Relaxed structures: Fm-3m Ag(100) on Fm-3m RbF(100)

9 cells of Ag(100) on 5 of RbF(100), with [01-1] along [01-3]; the film is strained by +2.0% and +2.0% in the plane and −2.8% along its normal. The learned potential PET-MAD placed the film on the substrate, for up to three pairs of terminations. DFT then relaxed up to 6 Å on each side of the interface, with the rest of the substrate held and the rest of the film rigid, and the same atoms of each slab alone.

The interface (Ag54F35Rb35), relaxed in r2SCAN+rVV10:
124
Lattice="3.9514 7.9028 0 -7.9028 3.9514 0 0 0 43.2" pbc="T T F"
Rb 0 0.001 6.75
F -1.976 1.975 6.803
Rb -3.951 3.952 6.75
Rb 0 3.952 6.75
F -5.927 5.926 6.803
F -1.976 5.927 6.803
F 1.975 5.926 6.803
Rb -3.951 7.904 6.75
Rb 0 7.904 6.75
F -1.976 9.878 6.803
F 0.001 0.005 9.525
F -3.951 3.956 9.525
F 0.001 3.956 9.525
F -3.951 7.907 9.525
F 0.001 7.907 9.525
Rb -1.966 1.984 9.555
Rb -5.917 5.936 9.555
Rb -1.966 5.936 9.555
Rb 1.985 5.936 9.555
Rb -1.966 9.887 9.555
Rb 0 0 12.35
F -1.976 1.976 12.35
Rb -3.951 3.951 12.35
Rb 0 3.951 12.35
F -5.927 5.927 12.35
F -1.976 5.927 12.35
F 1.976 5.927 12.35
Rb -3.951 7.903 12.35
Rb 0 7.903 12.35
F -1.976 9.879 12.35
F 0 0 15.144
Rb -1.976 1.976 15.144
F -3.951 3.951 15.144
F 0 3.951 15.144
Rb -5.927 5.927 15.144
Rb -1.976 5.927 15.144
Rb 1.976 5.927 15.144
F -3.951 7.903 15.144
F 0 7.903 15.144
Rb -1.976 9.879 15.144
Rb 0 0 17.938
F -1.976 1.976 17.938
Rb -3.951 3.951 17.938
Rb 0 3.951 17.938
F -5.927 5.927 17.938
F -1.976 5.927 17.938
F 1.976 5.927 17.938
Rb -3.951 7.903 17.938
Rb 0 7.903 17.938
F -1.976 9.879 17.938
F -0.018 0.01 20.724
F -3.918 3.947 20.741
F -0.036 3.939 20.74
Rb -5.926 5.921 20.713
Rb 1.976 5.909 20.697
F -3.941 7.886 20.722
F 0.002 7.902 20.745
Rb -1.982 9.886 20.696
Rb -1.979 1.958 20.791
Rb -1.975 5.937 20.789
F -5.933 5.919 23.436
F 1.955 5.948 23.4
F -1.96 9.839 23.398
Rb -3.99 3.943 23.506
Rb 0.031 3.946 23.504
Rb -3.969 7.926 23.505
Rb -0.009 7.891 23.526
Rb -3.939 11.806 23.504
F -2.043 5.913 23.73
F -1.916 1.963 23.823
Ag -1.452 1.945 26.436
Ag -2.65 5.894 26.471
Ag -6.647 4.587 26.643
Ag -5.356 7.193 26.632
Ag 1.252 7.171 26.646
Ag -1.403 8.563 26.642
Ag -4.055 3.256 26.696
Ag -0.053 4.581 26.697
Ag -4.029 9.844 26.654
Ag 0.543 2.579 28.546
Ag -2.051 3.912 28.533
Ag -3.361 7.836 28.539
Ag 3.206 7.905 28.536
Ag 1.917 5.222 28.591
Ag -4.649 5.256 28.552
Ag -0.756 6.561 28.557
Ag 0.608 9.179 28.55
Ag -2.07 10.51 28.592
Ag -4.022 3.261 30.549
Ag -0.081 4.572 30.549
Ag -1.398 1.945 30.56
Ag -6.662 4.584 30.55
Ag -2.705 5.888 30.559
Ag -5.346 7.201 30.551
Ag 1.241 7.211 30.551
Ag -1.391 8.527 30.552
Ag -4.028 9.844 30.552
Ag 0.583 2.599 32.574
Ag -2.052 3.917 32.574
Ag -4.686 5.234 32.574
Ag 1.9 5.234 32.574
Ag -0.734 6.551 32.574
Ag -3.369 7.868 32.574
Ag 3.217 7.868 32.574
Ag 0.583 9.185 32.574
Ag -2.052 10.502 32.574
Ag -1.396 1.94 34.568
Ag -4.03 3.257 34.568
Ag -6.664 4.574 34.568
Ag -0.079 4.574 34.568
Ag -2.713 5.891 34.568
Ag -5.347 7.208 34.568
Ag 1.238 7.208 34.568
Ag -1.396 8.525 34.568
Ag -4.03 9.842 34.568
Ag 0.579 2.6 36.513
Ag -2.055 3.917 36.513
Ag -4.689 5.235 36.513
Ag 1.896 5.235 36.513
Ag -0.738 6.552 36.513
Ag -3.372 7.869 36.513
Ag 3.213 7.869 36.513
Ag 0.579 9.186 36.513
Ag -2.055 10.503 36.513

The strained slab of Fm-3m Ag(100) alone (Ag54), relaxed in r2SCAN+rVV10:
54
Lattice="3.9514 7.9028 0 -7.9028 3.9514 0 0 0 23.04" pbc="T T F"
Ag -1.393 1.938 6.57
Ag -4.027 3.255 6.57
Ag -6.661 4.572 6.57
Ag -0.075 4.572 6.57
Ag -2.71 5.89 6.57
Ag -5.344 7.207 6.57
Ag 1.242 7.207 6.57
Ag -1.393 8.524 6.57
Ag -4.027 9.841 6.57
Ag 0.583 2.596 8.505
Ag -2.051 3.914 8.505
Ag -4.685 5.231 8.505
Ag 1.901 5.231 8.505
Ag -0.734 6.548 8.505
Ag -3.368 7.865 8.505
Ag 3.218 7.865 8.505
Ag 0.583 9.182 8.505
Ag -2.051 10.499 8.505
Ag -1.392 1.937 10.496
Ag -4.026 3.255 10.496
Ag -6.66 4.572 10.496
Ag -0.075 4.572 10.496
Ag -2.709 5.889 10.496
Ag -5.343 7.206 10.496
Ag 1.242 7.206 10.496
Ag -1.392 8.523 10.496
Ag -4.026 9.84 10.496
Ag 0.585 2.596 12.511
Ag -2.05 3.913 12.511
Ag -4.684 5.23 12.511
Ag 1.902 5.23 12.511
Ag -0.733 6.547 12.511
Ag -3.367 7.864 12.511
Ag 3.219 7.864 12.511
Ag 0.585 9.181 12.511
Ag -2.05 10.498 12.511
Ag -1.394 1.936 14.505
Ag -4.028 3.253 14.505
Ag -6.663 4.57 14.505
Ag -0.077 4.57 14.505
Ag -2.711 5.887 14.505
Ag -5.345 7.205 14.505
Ag 1.24 7.205 14.505
Ag -1.394 8.522 14.505
Ag -4.028 9.839 14.505
Ag 0.581 2.597 16.45
Ag -2.053 3.914 16.45
Ag -4.688 5.231 16.45
Ag 1.898 5.231 16.45
Ag -0.736 6.548 16.45
Ag -3.37 7.865 16.45
Ag 3.215 7.865 16.45
Ag 0.581 9.182 16.45
Ag -2.053 10.499 16.45
